Relaxed structures: R-3m RbHoSe2(10-14) on Pca21 ZrO2(210)

3 cells of RbHoSe2(10-14) on 2 of ZrO2(210), with [12-3-1] along [001]; the film is strained by +0.4% and −0.3% in the plane and +0.0% along its normal. The learned potential PET-MAD placed the film on the substrate, for up to three pairs of terminations. DFT then relaxed up to 6 Å on each side of the interface, with the rest of the substrate held and the rest of the film rigid, and the same atoms of each slab alone.

The interface (18 Ho, 128 O, 18 Rb, 36 Se and 64 Zr atoms), relaxed in r2SCAN+rVV10:
264
Lattice="-10.1708 0 0 -5.0854 -11.4182 0 0 0 50.4" pbc="T T F"
O -14.073 -10.606 7.214
O -8.988 -10.606 7.214
O -9.263 -5.035 7.231
O -4.177 -5.035 7.231
Zr -10.014 -0.722 7.885
Zr -4.929 -0.722 7.885
Zr -8.093 -6.38 8.048
Zr -3.008 -6.38 8.048
O -8.806 -2.336 8.022
O -3.72 -2.336 8.022
O -9.238 -8.005 8.201
O -4.152 -8.005 8.201
O -6.208 -2.456 8.199
O -1.122 -2.456 8.199
O -11.806 -8.06 8.295
O -6.72 -8.06 8.295
O -11.761 -11.388 8.606
O -6.676 -11.388 8.606
Zr -12.971 -9.685 8.649
Zr -7.886 -9.685 8.649
Zr -10.045 -3.957 8.754
Zr -4.96 -3.957 8.754
O -11.771 -5.235 8.942
O -6.686 -5.235 8.942
Zr -7.519 -1.835 9.627
Zr -2.434 -1.835 9.627
O -9.207 -0.431 9.703
O -4.122 -0.431 9.703
O -9.183 -5.867 9.758
O -4.098 -5.867 9.758
Zr -10.379 -7.744 9.899
Zr -5.294 -7.744 9.899
O -14.109 -9.342 10.338
O -9.023 -9.342 10.338
O -8.835 -3.334 10.452
O -3.75 -3.334 10.452
O -11.546 -9.429 10.553
O -6.461 -9.429 10.553
O -11.368 -3.398 10.65
O -6.282 -3.398 10.65
O -12.03 -6.963 10.962
O -6.945 -6.963 10.962
Zr -7.55 -5.028 10.99
Zr -2.465 -5.028 10.99
Zr -10.22 -10.926 11.296
Zr -5.134 -10.926 11.296
O -6.848 -0.716 11.263
O -1.762 -0.716 11.263
O -9.513 -7.526 11.989
O -4.428 -7.526 11.989
Zr -12.785 -8.647 12.064
Zr -7.7 -8.647 12.064
Zr -10.146 -3.127 12.331
Zr -5.06 -3.127 12.331
O -9.435 -1.232 12.335
O -4.35 -1.232 12.335
O -8.899 -4.855 12.644
O -3.814 -4.855 12.644
O -13.985 -10.218 12.824
O -8.899 -10.218 12.824
O -11.442 -4.94 12.807
O -6.357 -4.94 12.807
O -11.442 -10.303 12.987
O -6.357 -10.303 12.987
O -6.919 -2.509 13.27
O -1.833 -2.509 13.27
Zr -7.62 -0.595 13.296
Zr -2.534 -0.595 13.296
O -12.004 -7.585 13.6
O -6.919 -7.585 13.6
Zr -10.163 -6.454 13.584
Zr -5.077 -6.454 13.584
Zr -7.62 -4.212 14.385
Zr -2.534 -4.212 14.385
O -9.462 -3.082 14.369
O -4.376 -3.082 14.369
Zr -10.163 -10.071 14.673
Zr -5.077 -10.071 14.673
O -9.462 -8.157 14.699
O -4.376 -8.157 14.699
O -8.899 -0.363 14.982
O -3.814 -0.363 14.982
O -6.357 -0.448 15.146
O -1.271 -0.448 15.146
O -8.899 -5.726 15.162
O -3.814 -5.726 15.162
O -11.442 -5.811 15.325
O -6.357 -5.811 15.325
O -12.004 -9.435 15.608
O -6.919 -9.435 15.608
Zr -12.705 -7.521 15.634
Zr -7.62 -7.521 15.634
O -6.919 -3.092 15.938
O -1.833 -3.092 15.938
Zr -10.163 -1.962 15.922
Zr -5.077 -1.962 15.922
Zr -12.705 -11.138 16.723
Zr -7.62 -11.138 16.723
O -14.547 -10.008 16.707
O -9.462 -10.008 16.707
Zr -10.163 -5.579 17.011
Zr -5.077 -5.579 17.011
O -9.462 -3.665 17.037
O -4.376 -3.665 17.037
O -8.899 -7.289 17.32
O -3.814 -7.289 17.32
O -11.442 -7.374 17.484
O -6.357 -7.374 17.484
O -8.899 -1.234 17.5
O -3.814 -1.234 17.5
O -6.357 -1.319 17.664
O -1.271 -1.319 17.664
O -12.004 -4.943 17.946
O -6.919 -4.943 17.946
Zr -7.62 -3.029 17.973
Zr -2.534 -3.029 17.973
O -12.004 -10.019 18.276
O -6.919 -10.019 18.276
Zr -10.163 -8.888 18.26
Zr -5.077 -8.888 18.26
O -9.462 -5.516 19.046
O -4.376 -5.516 19.046
Zr -12.705 -6.646 19.062
Zr -7.62 -6.646 19.062
Zr -10.163 -1.087 19.349
Zr -5.077 -1.087 19.349
O -14.547 -10.591 19.375
O -9.462 -10.591 19.375
O -8.899 -2.797 19.658
O -3.814 -2.797 19.658
O -8.899 -8.16 19.838
O -3.814 -8.16 19.838
O -11.442 -2.882 19.822
O -6.357 -2.882 19.822
O -11.454 -8.262 20.024
O -6.36 -8.249 20.031
Zr -12.701 -9.971 20.324
Zr -7.614 -9.965 20.313
O -1.829 -0.457 20.288
O -6.89 -0.443 20.298
O -11.992 -5.594 20.628
Zr -10.19 -4.421 20.573
Zr -5.134 -4.441 20.593
O -6.97 -5.541 20.651
Zr -7.643 -2.145 21.389
Zr -2.567 -2.142 21.373
O -9.407 -0.964 21.382
O -4.326 -0.979 21.397
O -4.366 -6.183 21.613
Zr -5.037 -8.078 21.694
Zr -10.159 -8.03 21.679
O -9.474 -6.119 21.747
O -8.872 -9.673 21.972
O -13.9 -9.748 22.068
O -8.938 -3.659 22.096
O -3.866 -3.683 22.104
O -11.409 -9.771 22.197
O -6.314 -9.834 22.163
O -11.506 -3.727 22.237
O -6.398 -3.754 22.373
Zr -7.724 -5.38 22.748
Zr -2.677 -5.41 22.654
O -6.694 -7.256 22.823
O -11.84 -7.28 22.889
Zr -15.155 -11.28 23.039
Zr -10.15 -11.287 22.992
O -6.771 -1.153 22.952
O -1.58 -1.192 22.975
O -9.464 -7.968 23.745
Zr -7.623 -9.136 23.755
O -4.343 -8.07 23.769
Zr -12.62 -9.126 23.908
Zr -10.334 -3.409 23.87
O -9.214 -1.65 23.984
O -4.133 -5.332 24.134
Zr -5.172 -3.574 24.062
O -4.136 -1.756 24.072
O -11.702 -5.037 24.342
O -9.17 -5.022 24.318
O -8.787 -10.682 24.403
O -6.61 -5.164 24.515
O -11.413 -10.733 24.628
O -6.24 -10.704 24.737
O -13.922 -10.612 24.703
Zr -10.573 -6.591 24.738
Zr -5.554 -6.847 24.814
Zr -7.523 -0.993 24.911
Zr -2.473 -0.927 24.866
O -7.22 -7.971 25.241
O -6.406 -2.556 25.338
O -1.315 -2.578 25.339
O -12.081 -7.816 25.435
Ho -4.889 -10.573 26.71
Se -3.834 -4.391 27.12
Rb -9.035 -9.021 27.21
Rb -7.294 -4.649 27.178
Se -5.301 -7.846 27.325
Ho -11.536 -3.176 27.426
Se -8.917 -1.764 27.378
Ho -12.833 -7.167 27.455
Se -10.311 -5.856 27.451
Se -2.301 -0.45 27.501
Se -12.31 -9.92 27.725
Rb -5.423 -1.403 27.667
Se -14.907 -10.744 30.282
Se -13.025 -6.964 30.283
Se -11.406 -3.197 30.263
Ho -12.285 -9.708 30.5
Rb -6.269 -7.723 30.476
Rb -4.557 -4.027 30.463
Ho -8.866 -1.932 30.493
Ho -10.43 -5.885 30.552
Rb -2.877 -0.148 30.647
Se -9.565 -8.577 30.683
Se -7.873 -4.683 30.665
Se -6.2 -0.975 30.764
Se -12.27 -9.619 33.357
Se -10.574 -5.813 33.357
Se -8.879 -2.007 33.357
Rb -5.387 -10.439 33.579
Ho -9.625 -8.532 33.577
Rb -3.692 -6.633 33.579
Ho -7.93 -4.726 33.577
Rb -1.997 -2.826 33.579
Ho -6.235 -0.92 33.577
Se -8.674 -11.256 33.799
Se -6.979 -7.449 33.799
Se -5.283 -3.643 33.799
Se -9.696 -8.492 36.443
Se -8.001 -4.686 36.443
Se -6.306 -0.879 36.443
Ho -8.747 -11.21 36.664
Rb -12.984 -9.311 36.665
Ho -7.052 -7.404 36.664
Rb -11.289 -5.505 36.665
Ho -5.356 -3.598 36.664
Rb -9.594 -1.699 36.665
Se -6.1 -10.128 36.886
Se -4.405 -6.322 36.886
Se -2.71 -2.515 36.886
Se -8.799 -11.194 39.584
Se -7.104 -7.388 39.584
Se -5.409 -3.582 39.584
Ho -6.185 -10.079 39.792
Rb -10.35 -8.208 39.812
Ho -4.49 -6.273 39.792
Rb -8.655 -4.402 39.812
Ho -2.795 -2.467 39.792
Rb -6.96 -0.596 39.812
Se -13.668 -8.998 39.879
Se -11.972 -5.192 39.879
Se -10.277 -1.386 39.879
Ho -13.604 -9.029 42.638
Ho -11.909 -5.223 42.638
Ho -10.214 -1.417 42.638
Se -6.112 -10.114 42.677
Se -4.417 -6.307 42.677
Se -2.722 -2.501 42.677
Rb -9.427 -10.901 43.137
Se -11.093 -7.867 43.128
Rb -7.732 -7.095 43.137
Se -9.397 -4.061 43.128
Rb -6.037 -3.289 43.137
Se -7.702 -0.255 43.128

The strained slab of R-3m RbHoSe2(10-14) alone (18 Ho, 18 Rb and 36 Se atoms), relaxed in r2SCAN+rVV10:
72
Lattice="-10.1708 0 0 -5.0854 -11.4182 0 0 0 30.24" pbc="T T F"
Rb -8.889 -8.857 7.132
Rb -7.192 -5.054 7.127
Se -5.506 -8.096 7.171
Se -3.811 -4.29 7.17
Rb -5.498 -1.24 7.152
Se -2.115 -0.484 7.17
Se -12.212 -9.643 7.614
Se -10.517 -5.838 7.613
Se -8.822 -2.032 7.614
Ho -14.876 -10.735 7.666
Ho -13.18 -6.928 7.667
Ho -11.486 -3.123 7.666
Se -14.809 -10.766 10.39
Se -13.113 -6.96 10.391
Se -11.419 -3.154 10.39
Ho -12.139 -9.677 10.486
Rb -6.275 -7.744 10.468
Ho -10.443 -5.872 10.485
Rb -4.581 -3.939 10.467
Ho -8.749 -2.066 10.485
Rb -2.885 -0.13 10.467
Se -9.536 -8.559 10.686
Se -7.841 -4.753 10.686
Se -6.146 -0.947 10.687
Se -12.231 -9.63 13.364
Se -10.536 -5.824 13.364
Se -8.841 -2.018 13.364
Rb -5.348 -10.449 13.587
Ho -9.587 -8.543 13.585
Rb -3.653 -6.643 13.587
Ho -7.892 -4.736 13.585
Rb -1.958 -2.837 13.587
Ho -6.197 -0.93 13.585
Se -8.635 -11.266 13.807
Se -6.94 -7.46 13.807
Se -5.245 -3.654 13.807
Se -9.657 -8.502 16.451
Se -7.962 -4.696 16.451
Se -6.267 -0.89 16.451
Ho -8.708 -11.221 16.672
Rb -12.945 -9.322 16.673
Ho -7.013 -7.415 16.672
Rb -11.25 -5.515 16.673
Ho -5.318 -3.609 16.672
Rb -9.555 -1.709 16.673
Se -6.062 -10.138 16.894
Se -4.367 -6.332 16.894
Se -2.671 -2.526 16.894
Se -8.76 -11.204 19.592
Se -7.065 -7.398 19.592
Se -5.37 -3.592 19.592
Ho -6.146 -10.09 19.8
Rb -10.311 -8.219 19.82
Ho -4.451 -6.284 19.8
Rb -8.616 -4.413 19.82
Ho -2.756 -2.478 19.8
Rb -6.921 -0.607 19.82
Se -13.629 -9.009 19.887
Se -11.934 -5.203 19.887
Se -10.239 -1.397 19.887
Ho -13.566 -9.04 22.646
Ho -11.87 -5.234 22.646
Ho -10.175 -1.428 22.646
Se -6.073 -10.124 22.685
Se -4.378 -6.318 22.685
Se -2.683 -2.512 22.685
Rb -9.388 -10.912 23.145
Se -11.054 -7.877 23.135
Rb -7.693 -7.105 23.145
Se -9.359 -4.071 23.135
Rb -5.998 -3.299 23.145
Se -7.664 -0.265 23.135
